Relaxed structures from a DFT study of Ni on Al's site in AlN (P63mc)

They can include metastable forms and reference structures, such as a clean host or a free molecule. Learned potentials proposed many of the starting structures, and made any amorphous part.

A periodic cell (Al149N150Ni, net moment 3 μB), relaxed in r2SCAN:
300
Lattice="15.5355 0 0 -7.7677 13.4541 0 0 0 14.9367" pbc="T T T"
Al 0.001 1.796 0.001
Al 3.106 1.795 0.001
Al 6.21 1.795 0.001
Al 9.311 1.796 0.007
Al 12.436 1.796 0.007
Al -1.553 4.486 0.001
Al 1.553 4.485 0.001
Al 4.659 4.485 0.001
Al 7.765 4.486 0.001
Al 10.873 4.484 0.001
Al -3.109 7.176 0.001
Al -0.002 7.174 0.001
Al 3.106 7.173 0.001
Al 6.213 7.174 0.001
Al 9.32 7.176 0.001
Al -4.662 9.866 0.001
Al -1.554 9.867 0.001
Al 1.555 9.858 0.007
Al 4.657 9.858 0.007
Al 7.765 9.867 0.001
Al -6.214 12.558 0.001
Al -3.11 12.558 0.001
Al -0.008 12.564 0.007
Ni 3.106 12.557 0.001
Al 6.219 12.564 0.007
N -0.001 1.794 1.902
N 3.106 1.794 1.901
N 6.212 1.794 1.902
N 9.317 1.797 1.904
N 12.43 1.796 1.904
N -1.554 4.486 1.901
N 1.552 4.485 1.901
N 4.659 4.485 1.901
N 7.765 4.486 1.901
N 10.873 4.485 1.901
N -3.108 7.176 1.901
N -0.001 7.175 1.901
N 3.106 7.175 1.902
N 6.213 7.175 1.901
N 9.32 7.176 1.901
N -4.662 9.867 1.901
N -1.555 9.866 1.901
N 1.551 9.863 1.904
N 4.66 9.863 1.904
N 7.766 9.866 1.901
N -6.215 12.558 1.901
N -3.109 12.558 1.901
N -0.005 12.558 1.904
N 6.216 12.558 1.904
N 3.106 12.557 1.954
Al 1.553 0.897 2.491
Al 4.659 0.897 2.491
Al 7.766 0.898 2.494
Al 10.873 0.906 2.491
Al 13.981 0.898 2.493
Al -0.001 3.588 2.491
Al 3.106 3.588 2.491
Al 6.212 3.588 2.491
Al 9.319 3.59 2.491
Al 12.428 3.59 2.491
Al -1.555 6.279 2.491
Al 1.552 6.278 2.491
Al 4.659 6.278 2.491
Al 7.767 6.279 2.491
Al 10.873 6.279 2.49
Al -3.109 8.969 2.49
Al -0.003 8.968 2.491
Al 3.106 8.969 2.493
Al 6.214 8.968 2.491
Al 9.32 8.969 2.49
Al -4.662 11.66 2.491
Al -1.557 11.66 2.491
Al 1.544 11.656 2.491
Al 4.667 11.656 2.491
Al 7.769 11.66 2.491
N 1.552 0.897 4.391
N 4.659 0.897 4.391
N 7.766 0.897 4.392
N 10.873 0.901 4.393
N 13.981 0.897 4.392
N -0.001 3.588 4.391
N 3.106 3.588 4.391
N 6.213 3.588 4.391
N 9.32 3.589 4.391
N 12.427 3.589 4.391
N -1.555 6.279 4.391
N 1.552 6.278 4.391
N 4.659 6.278 4.391
N 7.767 6.279 4.391
N 10.873 6.279 4.39
N -3.109 8.969 4.39
N -0.002 8.969 4.391
N 3.106 8.969 4.392
N 6.214 8.969 4.391
N 9.32 8.969 4.39
N -4.662 11.66 4.391
N -1.556 11.66 4.391
N 1.549 11.658 4.393
N 4.663 11.658 4.393
N 7.768 11.66 4.391
Al -0.001 1.795 4.98
Al 3.106 1.794 4.98
Al 6.212 1.795 4.98
Al 9.319 1.795 4.981
Al 12.428 1.795 4.981
Al -1.555 4.485 4.98
Al 1.552 4.485 4.98
Al 4.659 4.485 4.98
Al 7.766 4.485 4.98
Al 10.873 4.486 4.98
Al -3.109 7.176 4.98
Al -0.002 7.175 4.98
Al 3.106 7.175 4.98
Al 6.213 7.175 4.98
Al 9.32 7.176 4.98
Al -4.662 9.866 4.98
Al -1.555 9.866 4.98
Al 1.551 9.865 4.981
Al 4.66 9.865 4.981
Al 7.767 9.866 4.98
Al -6.215 12.557 4.98
Al -3.109 12.557 4.98
Al -0.003 12.557 4.981
Al 3.106 12.557 4.974
Al 6.214 12.557 4.981
N -0.001 1.795 6.88
N 3.106 1.794 6.88
N 6.212 1.794 6.88
N 9.319 1.795 6.88
N 12.428 1.795 6.88
N -1.555 4.485 6.88
N 1.552 4.485 6.88
N 4.659 4.485 6.88
N 7.766 4.485 6.88
N 10.873 4.485 6.88
N -3.109 7.176 6.88
N -0.001 7.175 6.88
N 3.106 7.175 6.88
N 6.213 7.175 6.88
N 9.32 7.176 6.88
N -4.662 9.866 6.88
N -1.555 9.866 6.88
N 1.552 9.866 6.88
N 4.66 9.866 6.88
N 7.767 9.866 6.88
N -6.215 12.557 6.88
N -3.109 12.557 6.88
N -0.002 12.557 6.88
N 3.106 12.557 6.877
N 6.214 12.558 6.88
Al 1.552 0.897 7.47
Al 4.659 0.897 7.47
Al 7.766 0.898 7.468
Al 10.873 0.897 7.466
Al 13.981 0.898 7.468
Al -0.001 3.588 7.469
Al 3.106 3.588 7.469
Al 6.213 3.588 7.469
Al 9.32 3.589 7.469
Al 12.427 3.589 7.469
Al -1.555 6.279 7.47
Al 1.552 6.279 7.469
Al 4.659 6.278 7.469
Al 7.766 6.279 7.47
Al 10.873 6.279 7.47
Al -3.109 8.969 7.47
Al -0.002 8.969 7.469
Al 3.106 8.969 7.468
Al 6.213 8.969 7.469
Al 9.32 8.97 7.47
Al -4.662 11.66 7.47
Al -1.556 11.66 7.469
Al 1.552 11.66 7.466
Al 4.659 11.66 7.466
Al 7.767 11.66 7.469
N 1.552 0.897 9.369
N 4.659 0.897 9.369
N 7.766 0.898 9.367
N 10.873 0.898 9.366
N 13.981 0.898 9.367
N -0.001 3.588 9.369
N 3.106 3.588 9.37
N 6.213 3.588 9.369
N 9.32 3.589 9.369
N 12.427 3.589 9.369
N -1.555 6.279 9.37
N 1.552 6.279 9.369
N 4.659 6.279 9.369
N 7.766 6.279 9.37
N 10.873 6.279 9.37
N -3.109 8.97 9.37
N -0.002 8.969 9.369
N 3.106 8.969 9.367
N 6.214 8.969 9.369
N 9.32 8.97 9.37
N -4.662 11.66 9.37
N -1.556 11.66 9.369
N 1.552 11.66 9.366
N 4.66 11.66 9.366
N 7.767 11.66 9.369
Al -0.001 1.794 9.958
Al 3.106 1.794 9.959
Al 6.213 1.794 9.958
Al 9.319 1.794 9.955
Al 12.428 1.794 9.955
Al -1.555 4.485 9.959
Al 1.552 4.485 9.959
Al 4.659 4.485 9.959
Al 7.766 4.485 9.959
Al 10.873 4.485 9.959
Al -3.108 7.176 9.959
Al -0.001 7.176 9.959
Al 3.106 7.175 9.958
Al 6.213 7.176 9.959
Al 9.32 7.176 9.959
Al -4.662 9.866 9.959
Al -1.555 9.867 9.959
Al 1.552 9.866 9.955
Al 4.659 9.866 9.955
Al 7.766 9.867 9.959
Al -6.215 12.557 9.959
Al -3.108 12.557 9.959
Al -0.002 12.558 9.955
Al 3.106 12.557 9.952
Al 6.214 12.558 9.955
N -0.001 1.794 11.859
N 3.106 1.794 11.859
N 6.212 1.794 11.859
N 9.318 1.794 11.854
N 12.429 1.794 11.854
N -1.555 4.485 11.859
N 1.552 4.485 11.859
N 4.659 4.485 11.859
N 7.766 4.485 11.859
N 10.873 4.484 11.859
N -3.109 7.176 11.859
N -0.001 7.176 11.859
N 3.106 7.175 11.859
N 6.213 7.176 11.859
N 9.32 7.176 11.859
N -4.662 9.866 11.859
N -1.554 9.867 11.859
N 1.553 9.865 11.854
N 4.658 9.865 11.854
N 7.766 9.867 11.859
N -6.216 12.557 11.859
N -3.108 12.557 11.859
N -0.002 12.559 11.854
N 3.106 12.557 11.852
N 6.214 12.559 11.854
Al 1.552 0.897 12.448
Al 4.659 0.897 12.448
Al 7.766 0.897 12.447
Al 10.873 0.896 12.438
Al 13.981 0.897 12.447
Al -0.001 3.588 12.448
Al 3.106 3.588 12.448
Al 6.213 3.588 12.448
Al 9.32 3.587 12.448
Al 12.427 3.587 12.448
Al -1.555 6.279 12.448
Al 1.552 6.279 12.448
Al 4.659 6.279 12.448
Al 7.766 6.279 12.448
Al 10.873 6.278 12.448
Al -3.108 8.97 12.448
Al 0 8.97 12.448
Al 3.106 8.97 12.447
Al 6.212 8.97 12.448
Al 9.32 8.97 12.448
Al -4.662 11.66 12.448
Al -1.554 11.661 12.448
Al 1.554 11.661 12.438
Al 4.658 11.661 12.438
Al 7.765 11.661 12.448
N 1.553 0.898 14.348
N 4.658 0.898 14.348
N 7.763 0.899 14.348
N 10.873 0.944 14.332
N 13.984 0.899 14.348
N -0.001 3.589 14.348
N 3.106 3.588 14.348
N 6.212 3.589 14.348
N 9.317 3.59 14.349
N 12.429 3.59 14.348
N -1.555 6.279 14.348
N 1.552 6.278 14.348
N 4.659 6.278 14.348
N 7.767 6.279 14.348
N 10.873 6.278 14.349
N -3.108 8.97 14.349
N -0.002 8.966 14.349
N 3.106 8.966 14.348
N 6.214 8.966 14.349
N 9.32 8.97 14.349
N 1.512 11.637 14.332
N 4.7 11.637 14.332
N -4.662 11.66 14.348
N -1.558 11.662 14.349
N 7.77 11.661 14.348

A periodic cell (Al149N150Ni, charge -1, net moment 2 μB), relaxed in r2SCAN:
300
Lattice="15.5355 0 0 -7.7677 13.4541 0 0 0 14.9367" pbc="T T T"
Al -0.001 1.795 0.002
Al 3.106 1.795 0.002
Al 6.213 1.794 0.003
Al 9.321 1.794 0.003
Al 12.428 1.796 0.002
Al 4.658 4.486 0.004
Al 7.767 4.485 0.003
Al 10.877 4.486 0.004
Al -0.001 7.177 0.007
Al 6.212 7.175 0.002
Al 9.322 7.175 0.002
Al -4.659 9.865 0.002
Al 4.658 9.865 0.002
Al 7.767 9.865 0.002
Al -6.214 12.557 0.002
Al -3.107 12.557 0.002
Al -0.001 12.556 0.003
Al 3.106 12.557 0.002
Al 6.213 12.557 0.002
N -0.001 1.79 1.9
N 3.106 1.793 1.9
N 6.213 1.795 1.902
N 9.321 1.795 1.902
N 12.429 1.793 1.9
N -1.552 4.478 1.887
N 1.551 4.478 1.887
N 4.658 4.485 1.903
N 7.767 4.485 1.903
N 10.876 4.485 1.903
N -3.11 7.178 1.89
N 0 7.18 1.904
N 3.109 7.178 1.89
N 6.214 7.175 1.9
N 9.32 7.175 1.9
N -4.663 9.867 1.901
N -1.563 9.873 1.885
N 1.561 9.873 1.885
N 4.661 9.867 1.901
N 7.767 9.866 1.902
N -6.215 12.556 1.901
N -3.11 12.56 1.899
N -0.001 12.558 1.902
N 3.108 12.56 1.899
N 6.214 12.556 1.901
Al 1.552 0.897 2.492
Al 4.658 0.898 2.493
Al 7.767 0.897 2.494
Al 10.876 0.898 2.493
Al 13.982 0.897 2.492
Al -0.001 3.59 2.492
Al 3.1 3.59 2.497
Al 6.211 3.59 2.494
Al 9.323 3.59 2.494
Al 12.434 3.59 2.497
Al -1.554 6.274 2.508
Al 1.553 6.274 2.508
Al 4.654 6.282 2.495
Al 7.767 6.28 2.493
Al 10.88 6.282 2.495
Al -3.103 8.967 2.491
Al -0.001 8.984 2.5
Al 3.101 8.967 2.491
Al 6.212 8.969 2.492
Al 9.322 8.969 2.492
Al -4.66 11.659 2.492
Al -1.556 11.658 2.495
Al 1.554 11.658 2.495
Al 4.659 11.659 2.492
Al 7.767 11.659 2.491
N 1.552 0.891 4.392
N 4.658 0.9 4.392
N 7.767 0.902 4.392
N 10.876 0.9 4.392
N 13.982 0.891 4.392
N -0.001 3.575 4.389
N 3.112 3.569 4.393
N 6.214 3.589 4.393
N 9.321 3.589 4.393
N 12.423 3.57 4.393
N -1.639 6.215 4.365
N 1.639 6.213 4.365
N 4.674 6.281 4.392
N 7.767 6.28 4.392
N 10.861 6.281 4.393
N -3.109 8.973 4.39
N 3.107 8.973 4.39
N 6.215 8.971 4.392
N 9.319 8.971 4.392
N -0.002 9.123 4.351
N -4.665 11.661 4.392
N -1.57 11.686 4.392
N 1.568 11.686 4.392
N 4.663 11.661 4.392
N 7.767 11.659 4.391
Al -0.001 1.793 4.981
Al 3.105 1.791 4.982
Al 6.212 1.795 4.98
Al 9.322 1.796 4.98
Al 12.429 1.792 4.982
Al -1.551 4.488 4.982
Al 1.55 4.487 4.982
Al 4.653 4.487 4.977
Al 7.767 4.486 4.98
Al 10.882 4.487 4.977
Al -3.097 7.168 4.979
Ni 0.001 7.217 4.956
Al 3.096 7.168 4.979
Al 6.214 7.176 4.981
Al 9.32 7.176 4.981
Al -4.657 9.864 4.98
Al -1.552 9.882 4.98
Al 1.55 9.882 4.979
Al 4.656 9.864 4.98
Al 7.767 9.866 4.981
Al -6.216 12.555 4.981
Al -3.113 12.564 4.983
Al -0.001 12.557 4.976
Al 3.112 12.564 4.982
Al 6.214 12.555 4.981
N -0.001 1.79 6.883
N 3.106 1.79 6.884
N 6.213 1.795 6.881
N 9.321 1.795 6.881
N 12.428 1.79 6.884
N -1.556 4.475 6.887
N 1.555 4.475 6.887
N 4.66 4.484 6.881
N 7.767 4.485 6.881
N 10.874 4.484 6.881
N -3.112 7.176 6.884
N 3.111 7.176 6.884
N 6.216 7.176 6.883
N 9.319 7.176 6.883
N -4.662 9.867 6.882
N -1.558 9.875 6.884
N 1.557 9.875 6.884
N 4.661 9.866 6.882
N 7.767 9.866 6.882
N -6.216 12.555 6.882
N -3.111 12.56 6.884
N -0.001 12.56 6.881
N 3.11 12.56 6.884
N 6.214 12.555 6.882
N 0 7.174 6.986
Al 1.552 0.896 7.47
Al 4.659 0.897 7.471
Al 7.767 0.897 7.468
Al 10.875 0.898 7.471
Al 13.982 0.896 7.47
Al -0.001 3.59 7.469
Al 3.104 3.587 7.468
Al 6.212 3.589 7.468
Al 9.322 3.589 7.468
Al 12.43 3.588 7.468
Al -1.544 6.28 7.46
Al 1.543 6.279 7.46
Al 4.657 6.28 7.467
Al 7.767 6.279 7.47
Al 10.878 6.28 7.467
Al -3.102 8.967 7.466
Al -0.001 8.962 7.461
Al 3.101 8.966 7.466
Al 6.212 8.969 7.469
Al 9.322 8.969 7.469
Al -4.661 11.659 7.469
Al -1.554 11.661 7.468
Al 1.553 11.66 7.468
Al 4.659 11.659 7.469
Al 7.767 11.659 7.47
N 1.553 0.895 9.371
N 4.661 0.898 9.372
N 7.767 0.899 9.369
N 10.873 0.898 9.372
N 13.981 0.895 9.371
N -0.001 3.584 9.373
N 3.11 3.584 9.371
N 6.215 3.588 9.37
N 9.32 3.588 9.37
N 12.424 3.584 9.371
N -1.566 6.271 9.377
N 1.565 6.271 9.378
N 4.664 6.278 9.37
N 7.767 6.278 9.371
N 10.87 6.278 9.37
N -3.109 8.97 9.37
N -0.001 8.983 9.377
N 3.107 8.97 9.37
N 6.214 8.969 9.37
N 9.32 8.97 9.37
N -4.662 11.66 9.371
N -1.555 11.665 9.371
N 1.554 11.665 9.371
N 4.661 11.66 9.371
N 7.767 11.659 9.371
Al -0.001 7.175 9.928
Al -0.001 1.794 9.958
Al 3.107 1.794 9.958
Al 6.214 1.795 9.959
Al 9.32 1.795 9.959
Al 12.428 1.794 9.958
Al -1.556 4.485 9.956
Al 1.555 4.485 9.956
Al 4.66 4.485 9.957
Al 7.767 4.485 9.958
Al 10.874 4.485 9.957
Al -3.108 7.173 9.955
Al 3.106 7.173 9.955
Al 6.213 7.175 9.958
Al 9.321 7.175 9.958
Al -4.66 9.865 9.957
Al -1.553 9.868 9.956
Al 1.552 9.868 9.956
Al 4.659 9.865 9.957
Al 7.767 9.865 9.959
Al -6.215 12.556 9.959
Al -3.108 12.558 9.958
Al -0.001 12.558 9.957
Al 3.106 12.558 9.958
Al 6.213 12.556 9.959
N -0.001 7.176 11.843
N -0.001 1.791 11.858
N 3.106 1.793 11.859
N 6.214 1.794 11.859
N 9.32 1.795 11.859
N 12.428 1.793 11.859
N -1.555 4.482 11.858
N 1.554 4.481 11.858
N 4.661 4.484 11.858
N 7.767 4.485 11.859
N 10.873 4.484 11.858
N -3.111 7.176 11.857
N 3.109 7.176 11.857
N 6.214 7.176 11.859
N 9.32 7.176 11.859
N -4.663 9.867 11.857
N -1.557 9.869 11.857
N 1.555 9.869 11.857
N 4.662 9.867 11.857
N 7.767 9.866 11.859
N -6.215 12.556 11.859
N -3.109 12.558 11.858
N -0.001 12.559 11.857
N 3.108 12.558 11.858
N 6.214 12.556 11.859
Al 1.553 0.897 12.448
Al 4.66 0.897 12.449
Al 7.767 0.897 12.449
Al 10.874 0.897 12.449
Al 13.981 0.897 12.448
Al -0.001 3.587 12.444
Al 3.106 3.588 12.447
Al 6.213 3.588 12.449
Al 9.321 3.589 12.449
Al 12.428 3.588 12.447
Al -1.551 6.28 12.439
Al 1.55 6.28 12.439
Al 4.659 6.279 12.447
Al 7.767 6.279 12.449
Al 10.875 6.279 12.447
Al -3.108 8.969 12.444
Al -0.001 8.966 12.438
Al 3.107 8.969 12.444
Al 6.213 8.969 12.448
Al 9.321 8.969 12.448
Al -4.661 11.66 12.448
Al -1.554 11.661 12.446
Al 1.553 11.661 12.446
Al 4.66 11.66 12.448
Al 7.767 11.66 12.449
N 1.553 0.896 14.347
N 4.66 0.898 14.348
N 7.767 0.898 14.349
N 10.874 0.898 14.348
N 13.981 0.896 14.347
N -0.001 3.585 14.34
N 3.108 3.587 14.344
N 6.213 3.588 14.349
N 9.321 3.588 14.349
N 12.426 3.587 14.345
N -1.553 6.279 14.339
N 1.551 6.279 14.339
N 4.661 6.278 14.346
N 7.767 6.279 14.348
N 10.873 6.278 14.345
N -3.11 8.97 14.341
N -0.001 8.97 14.339
N 3.108 8.97 14.341
N 6.214 8.969 14.348
N 9.32 8.969 14.348
N -4.662 11.66 14.347
N -1.554 11.664 14.344
N 1.553 11.664 14.344
N 4.66 11.66 14.347
N 7.767 11.66 14.349
Al -1.552 4.486 14.933
Al 1.551 4.486 14.933
Al -3.105 7.176 14.935
Al 3.103 7.176 14.935
Al -1.555 9.866 14.932
Al 1.553 9.866 14.932

A periodic cell (Al149N150Ni, charge -2, net moment 1 μB), relaxed in r2SCAN:
300
Lattice="15.5355 0 0 -7.7677 13.4541 0 0 0 14.9367" pbc="T T T"
Al -0.005 1.796 0.001
Al 3.106 1.798 0.003
Al 6.217 1.796 0.001
Al -1.553 4.487 0.003
Al 1.553 4.487 0.003
Al 4.658 4.487 0.003
Al 7.764 4.487 0.003
Al -3.106 7.175 0.001
Al 0.002 7.18 0.004
Al 3.106 7.182 -0.001
Al 6.209 7.18 0.004
Al 9.317 7.175 0.001
Al -4.662 9.869 0.001
Al 1.585 9.912 0.009
Al 4.626 9.912 0.009
Al -6.21 12.561 0.005
Al -3.114 12.561 0.005
Al 0.001 12.562 -0.001
Al 6.21 12.562 -0.001
Ni 3.106 12.292 0.094
N 0.002 1.796 1.905
N 3.106 1.797 1.905
N 6.21 1.796 1.905
N 9.312 1.802 1.906
N 12.435 1.802 1.906
N -1.551 4.488 1.906
N 1.554 4.485 1.905
N 4.658 4.485 1.905
N 7.762 4.488 1.906
N 10.873 4.487 1.902
N -3.109 7.176 1.904
N -0.003 7.169 1.908
N 3.106 7.174 1.905
N 6.215 7.169 1.908
N 9.32 7.176 1.904
N -4.662 9.868 1.903
N -1.558 9.866 1.904
N 1.543 9.852 1.921
N 4.668 9.852 1.921
N 7.77 9.866 1.904
N -6.21 12.561 1.907
N -3.114 12.561 1.907
N -0.014 12.559 1.909
N 6.225 12.559 1.909
N 3.106 12.557 2.112
Al 1.551 0.898 2.49
Al 4.661 0.898 2.49
Al 7.775 0.893 2.485
Al 10.873 0.887 2.471
Al 13.972 0.893 2.485
Al -0.002 3.587 2.49
Al 3.106 3.589 2.492
Al 6.214 3.587 2.49
Al 9.319 3.583 2.483
Al 12.428 3.583 2.483
Al -1.555 6.278 2.491
Al 1.553 6.282 2.49
Al 4.658 6.282 2.49
Al 7.766 6.278 2.491
Al 10.873 6.276 2.487
Al -3.107 8.971 2.487
Al -0.001 8.969 2.487
Al 3.106 8.98 2.49
Al 6.212 8.969 2.487
Al 9.319 8.971 2.487
Al -4.662 11.661 2.492
Al -1.553 11.663 2.487
Al 1.563 11.663 2.48
Al 4.649 11.663 2.48
Al 7.764 11.663 2.487
N 1.554 0.899 4.392
N 4.657 0.899 4.392
N 7.763 0.899 4.392
N 10.873 0.925 4.403
N 13.984 0.899 4.392
N 0 3.59 4.392
N 3.106 3.589 4.394
N 6.211 3.59 4.392
N 9.317 3.596 4.389
N 12.43 3.596 4.389
N -1.557 6.279 4.393
N 1.552 6.277 4.393
N 4.66 6.277 4.393
N 7.768 6.279 4.393
N 10.873 6.281 4.391
N -3.111 8.968 4.391
N -0.01 8.961 4.394
N 3.106 8.965 4.397
N 6.222 8.961 4.394
N 9.323 8.968 4.391
N 1.525 11.645 4.41
N 4.687 11.645 4.41
N -4.662 11.659 4.394
N -1.565 11.659 4.392
N 7.776 11.659 4.392
Al 3.106 12.556 4.91
Al -0.003 1.794 4.976
Al 3.106 1.795 4.98
Al 6.214 1.794 4.976
Al 9.322 1.797 4.972
Al 12.425 1.797 4.972
Al -1.556 4.485 4.978
Al 1.552 4.486 4.98
Al 4.66 4.486 4.98
Al 7.768 4.485 4.978
Al 10.873 4.484 4.974
Al -3.109 7.176 4.979
Al -0.003 7.175 4.979
Al 3.106 7.177 4.978
Al 6.215 7.175 4.979
Al 9.321 7.176 4.979
Al -4.662 9.866 4.98
Al -1.556 9.866 4.976
Al 1.547 9.865 4.974
Al 4.665 9.865 4.974
Al 7.767 9.866 4.976
Al -6.215 12.557 4.978
Al -3.109 12.557 4.978
Al -0.005 12.555 4.975
Al 6.216 12.555 4.975
N 3.106 12.558 6.845
N 0.003 1.798 6.876
N 3.106 1.796 6.881
N 6.208 1.798 6.876
N 9.315 1.8 6.874
N 12.432 1.8 6.874
N -1.554 4.487 6.879
N 1.553 4.485 6.881
N 4.659 4.485 6.881
N 7.765 4.487 6.879
N 10.873 4.487 6.876
N -3.109 7.176 6.882
N -0.003 7.173 6.88
N 3.106 7.171 6.878
N 6.214 7.173 6.88
N 9.321 7.176 6.882
N -4.662 9.866 6.882
N -1.558 9.865 6.877
N 1.55 9.859 6.877
N 4.662 9.859 6.877
N 7.77 9.865 6.877
N -6.213 12.559 6.879
N -3.111 12.559 6.879
N -0.01 12.56 6.877
N 6.221 12.56 6.877
Al 10.873 0.891 7.445
Al 1.557 11.664 7.445
Al 4.654 11.664 7.445
Al 1.552 0.898 7.469
Al 4.66 0.898 7.469
Al 7.766 0.899 7.461
Al 13.981 0.899 7.461
Al -0.002 3.588 7.469
Al 3.106 3.589 7.471
Al 6.214 3.588 7.469
Al 9.321 3.587 7.467
Al 12.426 3.587 7.467
Al -1.555 6.279 7.472
Al 1.552 6.28 7.47
Al 4.66 6.28 7.47
Al 7.766 6.279 7.472
Al 10.873 6.277 7.472
Al -3.108 8.97 7.472
Al -0.002 8.97 7.467
Al 3.106 8.969 7.461
Al 6.213 8.97 7.467
Al 9.319 8.97 7.472
Al -4.662 11.661 7.471
Al -1.555 11.661 7.466
Al 7.767 11.661 7.466
N 10.873 0.897 9.345
N 1.552 11.662 9.345
N 4.66 11.662 9.345
N 1.553 0.898 9.368
N 4.658 0.898 9.368
N 7.762 0.902 9.353
N 13.985 0.902 9.353
N -0.001 3.59 9.368
N 3.106 3.589 9.37
N 6.213 3.59 9.368
N 9.32 3.591 9.363
N 12.426 3.591 9.363
N -1.555 6.279 9.371
N 1.551 6.279 9.368
N 4.66 6.279 9.368
N 7.767 6.279 9.371
N 10.873 6.279 9.372
N -3.109 8.97 9.372
N -0.005 8.969 9.363
N 3.106 8.967 9.355
N 6.217 8.969 9.363
N 9.32 8.97 9.373
N -4.662 11.661 9.369
N -1.56 11.658 9.362
N 7.771 11.658 9.362
Al 1.554 9.871 9.949
Al 4.657 9.871 9.949
Al 0.001 12.56 9.946
Al 6.211 12.56 9.946
Al -0.005 1.794 9.96
Al 3.106 1.794 9.961
Al 6.216 1.794 9.96
Al 9.323 1.789 9.953
Al 12.424 1.789 9.953
Al -1.558 4.483 9.963
Al 1.551 4.487 9.962
Al 4.661 4.487 9.962
Al 7.769 4.483 9.963
Al 10.873 4.481 9.965
Al -3.108 7.176 9.965
Al -0.001 7.18 9.964
Al 3.106 7.18 9.959
Al 6.213 7.18 9.964
Al 9.32 7.176 9.965
Al -4.662 9.868 9.965
Al -1.551 9.869 9.965
Al 7.762 9.869 9.965
Al -6.218 12.557 9.962
Al -3.106 12.557 9.962
Al 3.106 12.559 9.956
N 9.312 1.794 11.836
N 12.435 1.794 11.836
N 1.554 9.862 11.833
N 4.657 9.862 11.833
N -0.014 12.568 11.827
N 3.106 12.555 11.84
N 6.226 12.568 11.827
N 0.003 1.798 11.856
N 3.106 1.797 11.859
N 6.208 1.798 11.856
N -1.555 4.486 11.859
N 1.552 4.487 11.859
N 4.659 4.487 11.859
N 7.767 4.486 11.859
N 10.873 4.482 11.862
N -3.109 7.177 11.863
N -0.001 7.178 11.86
N 3.106 7.173 11.853
N 6.213 7.178 11.86
N 9.32 7.177 11.863
N -4.662 9.867 11.863
N -1.552 9.869 11.863
N 7.763 9.869 11.863
N -6.213 12.56 11.857
N -3.111 12.56 11.857
Al 7.773 0.895 12.448
Al 13.974 0.895 12.448
Al 3.106 8.979 12.445
Al 1.55 0.898 12.451
Al 4.661 0.898 12.451
Al 10.873 0.889 12.489
Al -0.003 3.588 12.451
Al 3.106 3.59 12.45
Al 6.215 3.588 12.451
Al 9.321 3.572 12.461
Al 12.426 3.572 12.461
Al -1.552 6.279 12.454
Al 1.553 6.284 12.452
Al 4.658 6.284 12.452
Al 7.764 6.279 12.454
Al 10.873 6.274 12.455
Al -3.104 8.973 12.456
Al 0.013 8.98 12.466
Al 6.198 8.98 12.466
Al 9.315 8.973 12.456
Al -4.662 11.664 12.453
Al -1.546 11.669 12.458
Al 1.545 11.668 12.459
Al 4.666 11.668 12.459
Al 7.757 11.669 12.458
N 7.751 0.909 14.343
N 13.996 0.909 14.343
N 10.873 1.031 14.304
N 3.106 8.948 14.334
N 1.378 11.595 14.28
N 4.833 11.595 14.28
N 1.558 0.904 14.351
N 4.654 0.904 14.351
N 0.005 3.593 14.351
N 3.106 3.59 14.35
N 6.206 3.593 14.351
N 9.301 3.605 14.355
N 12.446 3.605 14.355
N -1.551 6.28 14.352
N 1.553 6.273 14.351
N 4.658 6.273 14.351
N 7.763 6.28 14.352
N 10.873 6.279 14.353
N -3.107 8.971 14.354
N 0.002 8.953 14.36
N 6.209 8.953 14.36
N 9.319 8.971 14.354
N -4.662 11.663 14.351
N -1.589 11.669 14.353
N 7.8 11.669 14.353
Al 9.344 1.77 14.93
Al 12.402 1.77 14.93
Al 10.873 4.47 14.932
Al -1.538 9.875 14.933
Al 7.749 9.875 14.933
